Relaxed point defects in MgSiAl2N4 (I-42m)

Each is one defect in a periodic cell, named by the atoms that it adds and removes. Nearby atoms may have rearranged, and its site needn't be the most stable one. Unless it was free, the lattice is the bulk crystal's, which may come from another functional.

One interstitial Na atom (Al38Mg19N76NaSi19, charge +1), loosely relaxed in r2SCAN:
153
Lattice="-2.2329 11.1645 -4.2082 8.9316 0 8.4163 8.9316 4.4658 -8.4163" pbc="T T T"
Al 6.727 13.46 -10.506
N 7.676 10.185 -9.55
N 5.712 12.144 -9.543
N 7.697 14.689 -9.466
Mg 8.911 8.939 -8.45
Si 6.699 11.165 -8.463
Mg 8.931 4.492 -8.393
Mg 4.475 13.388 -8.44
Mg 8.935 13.408 -8.441
N 10.181 5.727 -7.356
N 7.679 7.69 -7.373
N 5.718 10.176 -7.396
N 10.162 10.174 -7.377
N 7.686 12.149 -7.394
N 3.224 12.157 -7.361
N 10.162 14.654 -7.361
Al 6.692 4.465 -6.308
Al 4.471 6.702 -6.313
Al 8.916 6.704 -6.326
Al 6.697 8.936 -6.333
Al 11.126 8.917 -6.322
Al 4.482 11.161 -6.345
Al 8.919 11.163 -6.33
Al 6.705 13.39 -6.336
Al 11.13 13.421 -6.308
N 5.452 3.473 -5.27
N 7.934 5.46 -5.277
N 12.406 5.456 -5.271
N 9.89 7.941 -5.279
N 5.458 7.952 -5.281
N 3.507 9.93 -5.284
N 7.937 9.919 -5.281
N 12.361 9.893 -5.258
N 5.462 12.398 -5.298
N 9.909 12.401 -5.281
N 12.388 14.395 -5.266
Si 4.476 4.472 -4.209
Si 8.921 4.484 -4.206
Si 13.39 4.472 -4.211
Mg 2.266 6.711 -4.189
Mg 6.695 6.706 -4.219
Mg 11.118 6.669 -4.231
Si 4.484 8.943 -4.214
Si 8.912 8.927 -4.21
Si 13.333 8.878 -4.182
Si 0.051 8.987 -4.188
Mg 2.268 11.197 -4.246
Mg 6.703 11.165 -4.217
Mg 11.124 11.153 -4.188
Si 8.928 13.387 -4.215
Si 13.367 13.414 -4.193
N 7.941 3.476 -3.154
N 1.001 5.461 -3.154
N 12.326 7.878 -3.153
N 1.057 9.991 -3.166
N 14.382 14.388 -3.153
N 3.491 3.491 -3.144
N 5.461 5.462 -3.142
N 9.893 5.457 -3.127
N 14.368 5.454 -3.142
N 7.93 7.941 -3.136
N 3.501 7.96 -3.141
N 5.461 9.928 -3.141
N 9.895 9.906 -3.136
N 7.952 12.396 -3.147
N 12.394 12.397 -3.149
N -0.839 8.105 -3.036
N 14.218 9.759 -3.023
Al 4.48 2.249 -2.111
Al 2.245 4.471 -2.103
Al 6.701 4.461 -2.113
Al 11.151 4.465 -2.106
Al 15.599 4.489 -2.091
Al 0.049 6.735 -2.106
Al 4.472 6.706 -2.105
Al 8.922 6.703 -2.094
Al 13.367 6.685 -2.11
Al 6.699 8.943 -2.101
Al 11.13 8.905 -2.099
Al 15.59 8.872 -2.094
Al 2.256 8.965 -2.112
Al 13.325 11.123 -2.083
Al 4.471 11.175 -2.106
Al 8.927 11.157 -2.095
Al 11.158 13.392 -2.099
N 3.231 1.277 -1.069
N 1.247 3.231 -1.071
N 5.723 3.23 -1.052
N 10.173 3.208 -1.07
N 3.235 5.719 -1.053
N 12.145 5.698 -1.064
N 16.618 5.709 -1.063
N 1.277 7.708 -1.07
N 3.233 10.196 -1.056
N 5.714 12.17 -1.071
N 10.167 12.152 -1.056
N 7.679 5.705 -1.038
N 14.621 7.642 -1.05
N 5.709 7.697 -1.037
N 10.148 7.676 -1.027
N 7.681 10.173 -1.039
N 12.099 10.154 -1.04
Si 2.232 2.247 -0.004
Si 6.713 2.209 -0.026
Mg 4.468 4.465 0.012
Mg 8.948 4.456 -0.001
Mg 13.384 4.47 0.012
Si 2.217 6.703 -0.014
Si 6.696 6.702 -0.024
Si 11.186 6.696 -0.01
Si 15.622 6.683 0.005
Mg 4.451 8.949 0.012
Mg 8.931 8.941 0.032
Mg 13.393 8.923 -0.022
Si 6.698 11.196 -0.009
Si 11.149 11.167 0.011
N 7.721 3.175 1.035
N 10.227 5.682 1.047
N 3.172 7.713 1.048
N 5.682 10.234 1.045
N 5.721 1.255 1.055
N 3.219 3.227 1.064
N 12.151 3.203 1.06
N 5.72 5.724 1.141
N 14.64 5.703 1.071
N 7.674 7.678 1.145
N 12.156 7.687 1.06
N 10.171 10.189 1.086
N 7.688 12.162 1.062
Al 2.249 0.017 2.092
Al 4.451 2.215 2.098
Al 8.963 2.217 2.105
Al 6.712 4.286 2.103
Al 11.193 4.444 2.113
Al 4.282 6.707 2.11
Al 9.115 6.688 2.106
Al 11.195 8.952 2.099
Al 6.683 9.118 2.108
Al 8.945 11.201 2.11
Mg 6.699 6.7 2.612
N 8 5.399 3.095
N 12.417 5.457 3.148
N 5.394 8 3.096
N 5.428 3.447 3.159
N 9.937 3.469 3.152
N 9.96 7.972 3.157
N 7.965 9.963 3.159
Mg 6.689 2.212 4.229
Mg 11.177 2.238 4.223
Si 8.952 4.449 4.223
Na 6.66 6.724 4.892
N 7.94 3.473 5.265
Al 8.931 2.235 6.317
